Relaxed surfaces of AgTlTe2 (I-42d)

Miller indices refer to the conventional cell with roughly a = 6.6 Å, c = 12.9 Å. A slab's termination, or an adsorbate's site, needn't be the most stable one. Unless it was free, the lattice is the bulk crystal's, which may come from another functional.

A (100) slab (8 Ag, 16 Te and 8 Tl atoms), relaxed in r2SCAN+rVV10 with the first 16 atoms held:
32
Lattice="6.5036 0 0 0 13.0663 0 0 0 28.9317" pbc="T T F"
Te 4.878 8.166 11.976
Te 1.727 4.9 12.078
Te 1.524 11.433 12.078
Te 4.878 1.633 12.179
Ag 0 0 13.704
Ag 3.252 3.267 13.704
Tl 0 6.533 13.704
Tl 3.252 9.8 13.704
Te 1.626 1.633 15.228
Te 4.776 4.9 15.33
Te 4.979 11.433 15.33
Te 1.626 8.166 15.431
Tl 3.252 0 16.955
Tl 0 3.267 16.955
Ag 3.252 6.533 16.955
Ag 0 9.8 16.955
Tl 4.18 8.502 7.967
Te 5.314 11.517 8.712
Te 0.92 7.467 8.792
Te 5.4 5.541 9.08
Tl 0.478 2.862 10.022
Ag 3.1 6.635 10.412
Ag 0.094 9.658 10.359
Tl 3.86 12.511 10.79
Tl 6.291 6.725 18.336
Te 4.258 8.837 18.611
Te 2.107 10.824 18.601
Te 4.655 1.839 18.726
Te 1.84 4.598 18.787
Ag 2.043 1.941 19.759
Ag 6.338 0.211 19.861
Te 2.053 12.4 20.941

A (001) slab (8 Ag, 16 Te and 8 Tl atoms), relaxed in r2SCAN+rVV10:
32
Lattice="6.5036 0 0 0 13.0073 0 0 0 27.4663" pbc="T T F"
Te 4.274 2.307 7.227
Te 2.23 4.196 7.227
Tl 0 9.755 8.193
Tl 0 3.252 9.004
Ag 3.733 0.643 9.281
Ag 2.771 5.861 9.281
Te 1.661 8.126 10.278
Te 4.843 11.385 10.278
Te 1.592 1.549 10.682
Te 4.911 4.955 10.682
Ag 3.252 9.755 11.861
Ag 3.252 3.252 12.114
Tl 0.109 6.728 12.206
Tl 6.394 12.783 12.206
Te 4.878 1.676 13.733
Te 1.626 4.828 13.733
Te 4.878 8.438 13.733
Te 1.626 11.073 13.733
Tl 3.142 6.728 15.26
Tl 3.361 12.783 15.26
Ag 0 3.252 15.352
Ag 0 9.755 15.605
Te 1.659 1.549 16.784
Te 4.844 4.955 16.784
Te 1.591 8.126 17.188
Te 4.913 11.385 17.188
Ag 6.022 0.643 18.185
Ag 0.481 5.861 18.185
Tl 3.252 3.252 18.462
Tl 3.252 9.755 19.274
Te 5.482 2.307 20.239
Te 1.022 4.196 20.239

A (101) slab (6 Ag, 12 Te and 6 Tl atoms), relaxed in r2SCAN+rVV10 with the first 12 atoms held:
24
Lattice="6.5036 0 0 -3.2518 7.2977 0 0 0 31.2299" pbc="T T F"
Tl 0 1.475 11.567
Te 1.626 6.541 12.385
Ag 3.252 4.4 13.022
Te 1.727 2.213 13.75
Ag 3.252 0.026 14.478
Te -1.626 5.183 15.115
Tl 0 2.951 15.933
Te 4.776 0.764 16.661
Tl 3.252 5.875 17.389
Te 1.626 3.643 18.208
Ag 3.252 1.502 18.845
Te -1.524 6.613 19.572
Te 1.209 5.054 7.531
Ag 3.213 6.543 8.346
Ag 2.872 3.573 9.036
Te 1.757 0.913 9.337
Tl 0.124 5.878 10.015
Te 4.839 3.731 10.868
Ag 0.114 4.543 20.352
Te 5.059 2.28 20.895
Tl 3.111 7.175 21.738
Tl 2.479 2.877 22.237
Te 0.864 5.575 22.854
Te 2.171 0.128 23.665

A (110) slab (6 Ag, 12 Te and 6 Tl atoms), relaxed in r2SCAN+rVV10:
24
Lattice="7.9894 0 0 -2.6952 7.5211 0 0 0 26.0405" pbc="T T F"
Te 2.622 6.501 6.825
Te 0.032 2.926 7.238
Tl 7.578 0.174 7.873
Ag 2.411 4.104 8.038
Ag 1.564 7.285 9.218
Te 4.029 2.596 9.615
Tl -1.338 3.798 9.601
Te -1.16 6.676 9.674
Te 2.708 6.532 11.675
Ag 7.98 0.007 11.835
Te -0.041 2.768 11.977
Tl 2.706 3.651 11.97
Te -1.389 6.529 14.064
Tl 1.359 7.412 14.071
Ag 6.632 3.768 14.206
Te 4.055 2.771 14.365
Tl 0.01 0.037 16.439
Te 0.187 2.916 16.367
Te 2.681 6.356 16.426
Ag 2.911 3.525 16.823
Ag 3.759 0.344 18.002
Tl 6.231 3.935 18.168
Te -1.316 6.686 18.803
Te 3.97 2.741 19.215

A (103) slab (6 Ag, 12 Te and 6 Tl atoms), relaxed in r2SCAN+rVV10 with the first 10 atoms held:
24
Lattice="6.5036 0 0 -3.2518 11.741 0 0 0 24.8608" pbc="T T F"
Tl 0 9.039 10.423
Te -1.626 11.383 10.819
Ag 3.252 1.818 11.328
Te 1.727 4.077 11.78
Ag 3.252 6.337 12.232
Te 1.626 8.513 12.741
Tl 3.252 10.857 13.137
Te 4.776 1.376 13.59
Tl 0 3.635 14.042
Te -1.626 5.979 14.438
Te 2.246 4.175 7.633
Te 1.237 9.066 7.859
Ag 2.594 6.783 8.432
Te 4.215 2.555 8.762
Ag 3.134 10.305 9.156
Tl -0.085 4.383 9.531
Te -1.686 6.743 10.021
Ag 0.053 8.222 15.057
Ag 2.739 0.981 15.379
Te -1.777 10.309 15.513
Tl 2.707 5.687 16.229
Te 1.461 3.125 16.475
Tl 1.774 10.767 16.762
Te 1.326 7.716 17.465

A (105) slab (20 Ag, 40 Te and 20 Tl atoms), relaxed in r2SCAN+rVV10 with the first 30 atoms held:
80
Lattice="6.5036 0 0 0 35.0452 0 0 0 26.5242" pbc="T T F"
Tl 0 9.107 11.14
Tl 3.252 26.63 11.14
Te 1.626 4.066 11.406
Te 4.878 21.589 11.406
Ag 3.252 16.36 11.747
Ag 0 33.882 11.747
Te 4.776 11.225 12.05
Te 1.524 28.747 12.05
Ag 3.252 6.09 12.353
Ag 0 23.612 12.353
Te 4.878 0.86 12.694
Te 1.626 18.383 12.694
Tl 0 13.342 12.959
Tl 3.252 30.865 12.959
Te 1.727 8.207 13.262
Te 4.979 25.73 13.262
Tl 0 3.072 13.565
Tl 3.252 20.595 13.565
Te 4.878 15.554 13.83
Te 1.626 33.077 13.83
Ag 3.252 10.325 14.171
Ag 0 27.847 14.171
Te 4.776 5.19 14.474
Te 1.524 22.712 14.474
Ag 3.252 0.055 14.778
Ag 0 17.577 14.778
Te 1.626 12.348 15.119
Te 4.878 29.871 15.119
Tl 0 7.308 15.384
Tl 3.252 24.83 15.384
Te 2.541 4.159 7.167
Tl 0.921 26.05 7.361
Te 2.817 28.682 7.637
Te 5.443 11.87 8.008
Tl 0.324 14.772 8.187
Te 1.318 20.481 8.221
Ag 0.814 2.415 8.313
Te 4.557 2.702 8.392
Te 1.177 10.46 8.781
Tl 1.815 6.758 8.909
Ag 3.191 18.787 8.967
Te 4.94 27.681 9.029
Tl 1.815 31.403 9.292
Te 1.164 34.932 9.399
Te 4.989 16.99 9.685
Ag 5.949 4.576 9.831
Ag 3.305 12.043 9.868
Ag 2.669 22.143 9.894
Te 4.759 7.013 10.137
Te 1.476 24.631 10.158
Tl 0 19.323 10.44
Ag 6.003 29.725 10.519
Tl 3.037 1.566 10.649
Te 4.624 32.027 10.74
Te 1.816 14.174 10.844
Te 5.068 19.763 15.68
Te 1.372 1.91 15.784
Tl 6.289 32.371 15.875
Ag 2.751 4.212 16.005
Tl 3.251 14.614 16.084
Te 4.728 9.306 16.366
Te 1.507 26.924 16.387
Ag 5.921 11.794 16.63
Ag 0.053 21.894 16.656
Ag 2.697 29.361 16.693
Te 1.738 16.947 16.839
Te 4.416 34.05 17.125
Tl 5.067 2.534 17.232
Te 1.688 6.256 17.496
Ag 6.443 15.15 17.557
Tl 5.066 27.179 17.615
Te 4.429 23.477 17.743
Te 1.305 31.235 18.132
Ag 4.066 31.522 18.211
Te 4.57 13.456 18.304
Tl 3.576 19.165 18.338
Te 2.191 22.067 18.516
Te 6.069 5.255 18.887
Tl 4.173 7.887 19.163
Te 5.793 29.778 19.358

A (211) slab (16 Ag, 32 Te and 16 Tl atoms), relaxed in r2SCAN+rVV10 with the first 24 atoms held:
64
Lattice="12.183 0 0 -0.0632 15.9787 0 0 0 25.7561" pbc="T T F"
Ag 11.299 3.991 11.015
Ag 11.268 11.981 11.015
Te 12.132 6.612 11.281
Te 12.101 14.602 11.281
Ag 6.944 5.322 11.725
Ag 6.912 13.311 11.725
Te 7.722 7.943 12.124
Te 7.691 15.932 12.124
Tl 2.588 6.652 12.435
Tl 2.557 14.641 12.435
Te 3.507 1.367 12.878
Te 3.475 9.356 12.878
Tl 10.416 7.982 13.144
Tl 10.384 15.972 13.144
Te 11.388 2.697 13.455
Te 11.357 10.687 13.455
Ag 6.092 1.324 13.854
Ag 6.06 9.313 13.854
Te 6.924 3.945 14.12
Te 6.893 11.934 14.12
Ag 1.736 2.654 14.564
Ag 1.704 10.643 14.564
Te 2.515 5.275 14.963
Te 2.483 13.264 14.963
Tl 10.002 13.241 7.278
Te 1.249 13.504 7.532
Te 9.578 8.429 7.648
Te 9.83 0.337 7.667
Tl 10.615 5.338 7.858
Te 5.088 1.112 8.401
Te 5.245 9.572 8.37
Ag 3.255 14.968 8.682
Ag 0.126 15.78 8.778
Te 0.855 11.107 9.044
Te 0.581 2.523 9.096
Ag 4.825 7.191 9.359
Tl 7.894 1.307 9.546
Ag 11.505 8.539 9.479
Tl 7.893 9.539 9.626
Te 8.641 4.072 9.957
Te 8.724 12.244 9.979
Tl 3.192 2.366 10.119
Tl 3.455 10.723 10.298
Te 4.426 13.404 10.655
Te 4.34 5.066 10.805
Tl 5.476 6.5 15.139
Tl 9.528 3.791 15.312
Tl 9.51 11.827 15.332
Te 10.568 14.505 15.633
Te 10.245 6.609 15.691
Ag 0.775 7.117 15.956
Tl 5.235 13.398 15.985
Ag 1.025 15.352 15.966
Tl 4.42 2.754 16.29
Te 6.199 0.085 16.425
Ag 8.867 0.366 16.618
Ag 8.689 8.623 16.723
Te 6.016 9.147 16.857
Te 0.908 9.582 17.076
Te 0.967 1.752 17.193
Te 10.444 2.33 17.674
Te 10.508 10.441 17.736
Te 5.895 11.602 18.221
Tl 3.572 9.508 19.03

A (102) slab (10 Ag, 20 Te and 10 Tl atoms), relaxed in r2SCAN+rVV10:
40
Lattice="6.5036 0 0 0 18.4369 0 0 0 23.7622" pbc="T T F"
Te 1.516 13.787 6.911
Te 1.612 9.199 7.016
Te 1.692 18.36 7.071
Te 1.55 4.533 7.184
Ag 2.763 6.883 7.812
Ag 2.748 11.548 7.82
Tl 2.923 15.904 7.946
Tl 2.947 2.246 8.071
Tl 0.185 9.277 9.405
Te 5.011 11.648 9.381
Ag 0.386 13.745 9.419
Ag 0.199 18.327 9.399
Tl 0.026 4.743 9.642
Te 4.838 7.015 9.563
Te 5.137 16.036 9.678
Te 5.125 2.172 9.83
Tl 3.414 11.53 11.732
Ag 3.267 7.02 11.846
Te 1.646 18.426 11.813
Ag 3.267 2.219 11.916
Te 1.855 4.62 11.881
Te 1.646 9.251 11.949
Te 1.661 13.838 11.881
Tl 3.414 16.146 12.03
Te 5.125 7.067 13.933
Tl 0.026 4.497 14.12
Te 5.137 11.64 14.084
Te 4.838 2.224 14.2
Ag 0.386 13.931 14.344
Ag 0.199 9.349 14.363
Te 5.011 16.028 14.382
Tl 0.185 18.399 14.357
Tl 2.947 6.994 15.691
Tl 2.923 11.772 15.816
Ag 2.763 2.357 15.95
Ag 2.748 16.128 15.942
Te 1.55 4.706 16.578
Te 1.612 0.04 16.746
Te 1.692 9.316 16.691
Te 1.516 13.889 16.851
